Relaxed structures from a DFT study of the aqueous cleavage of the Si-O bond of Si(OSiH3)3-OH (a cluster model of SiO2) by two HF; 3 further explicit waters, its parts already together

They can include metastable forms and fragments. Learned potentials proposed many of the starting structures.

The reactants' complex (2 F, 18 H, 7 O and 4 Si atoms, singlet), relaxed in B3LYP-D4 in a continuum of water:
31
pbc="F F F"
Si 0.28 2.702 -1.391
O 0.122 1.296 -0.505
Si 1.103 0.062 -0.048
O 2.606 0.432 -0.518
Si 4.157 0.852 -0.143
O 1.062 -0.118 1.551
Si 0.382 -0.186 3.047
O 0.593 -1.326 -0.723
F -0.561 -1.25 -3.046
F -2.815 -1.337 -2.647
O -1.232 -2.922 0.567
O -3.129 -1.372 -0.181
O -2.503 1.012 0.55
H -1.045 3.357 -1.38
H 0.686 2.369 -2.775
H 1.298 3.571 -0.759
H 4.406 2.228 -0.632
H 5.076 -0.095 -0.814
H 4.348 0.794 1.325
H 1.442 0.065 4.048
H -0.205 -1.532 3.255
H -0.68 0.843 3.157
H -0.471 -2.423 0.184
H -1.64 -1.291 -2.871
H 0.194 -1.306 -1.636
H -2.403 -2.01 0.174
H -1.083 -2.936 1.525
H -3.033 -1.36 -1.204
H -2.893 -0.431 0.15
H -2.469 1.148 1.51
H -1.589 1.164 0.232

The products' complex (2 F, 18 H, 7 O and 4 Si atoms, singlet), relaxed in B3LYP-D4 in a continuum of water:
31
pbc="F F F"
Si 0.122 2.852 1.85
O -0.929 1.599 2.096
Si -1.478 0.123 1.793
O -0.36 -1.024 1.826
Si 1.201 -1.552 1.7
O -2.351 0.039 0.431
Si -3.075 0.993 -0.726
O -1.589 -2.494 -0.9
F 0.488 0.885 -0.465
F -2.498 -0.222 2.989
O 3.199 0.671 -0.768
O 2.67 -1.491 -2.399
O 0.097 -0.768 -2.109
H -0.062 3.779 2.991
H 1.515 2.359 1.835
H -0.204 3.553 0.59
H 1.371 -2.651 2.678
H 2.13 -0.447 2.019
H 1.445 -2.059 0.334
H -2.774 0.405 -2.047
H -2.546 2.371 -0.629
H -4.536 0.988 -0.485
H -2.287 -2.844 -1.475
H 0.277 0.126 -1.213
H 2.98 -0.751 -1.821
H 2.906 -2.3 -1.92
H 2.255 0.883 -0.598
H -2.031 -1.82 -0.351
H 3.55 1.439 -1.244
H -0.486 -1.476 -1.725
H 0.999 -1.166 -2.259

An intermediate (2 F, 18 H, 7 O and 4 Si atoms, singlet), relaxed in B3LYP-D4 in a continuum of water:
31
pbc="F F F"
Si -2.384 -1.385 1.951
O -1.326 -0.899 0.767
Si -0.003 0.129 0.879
O -0.257 1.721 1.297
Si -0.293 2.608 2.683
O -0.109 0.578 -0.829
Si -0.293 2.118 -1.41
O 1.526 -0.511 0.59
F 0.172 -0.282 2.568
F 2.551 -1.392 -3.069
O 0.041 -1.216 -2.594
O 3.235 0.025 -1.312
O -0.97 -2.999 -1.077
H -1.795 -2.437 2.813
H -2.814 -0.233 2.776
H -3.557 -1.951 1.243
H -0.551 4.012 2.283
H 1.005 2.541 3.398
H -1.377 2.156 3.588
H -1.588 2.726 -1.023
H 0.823 3.01 -1.019
H -0.273 1.976 -2.889
H 1.951 -0.893 1.373
H 2.892 -0.721 -2.274
H -1.174 -2.32 -0.395
H -0.332 -2.036 -2.104
H 0 -0.455 -1.878
H 2.569 -0.127 -0.57
H 3.151 0.957 -1.572
H -1.83 -3.335 -1.375
H 1.01 -1.364 -2.817

An intermediate (2 F, 18 H, 7 O and 4 Si atoms, singlet), relaxed in B3LYP-D4 in a continuum of water:
31
pbc="F F F"
Si 1.694 -2.379 2.121
O 0.73 -1.142 1.609
Si 0.848 0.063 0.491
O 0.364 -0.257 -1.075
Si 1.285 -0.53 -2.437
O 1.253 1.617 0.864
Si 2.637 2.513 0.861
O -0.897 0.517 0.956
F -3.402 0.989 -2.199
F 2.482 -0.344 0.12
O -2.245 -1.014 -1.581
O -2.71 -1.465 1.092
O -2.037 2.463 -0.348
H 0.909 -3.149 3.114
H 2.925 -1.863 2.765
H 2.059 -3.268 0.992
H 2.237 0.581 -2.658
H 2.007 -1.818 -2.348
H 0.32 -0.587 -3.559
H 3.635 1.955 1.805
H 3.226 2.581 -0.498
H 2.264 3.879 1.298
H -1.333 1.275 0.445
H -1.559 -0.219 1.059
H -1.313 -0.734 -1.411
H -3.556 -1.254 1.519
H -2.917 0.105 -1.939
H -2.414 -2.297 1.496
H -2.564 -1.295 -0.691
H -2.549 2.049 -1.078
H -1.38 3.027 -0.785
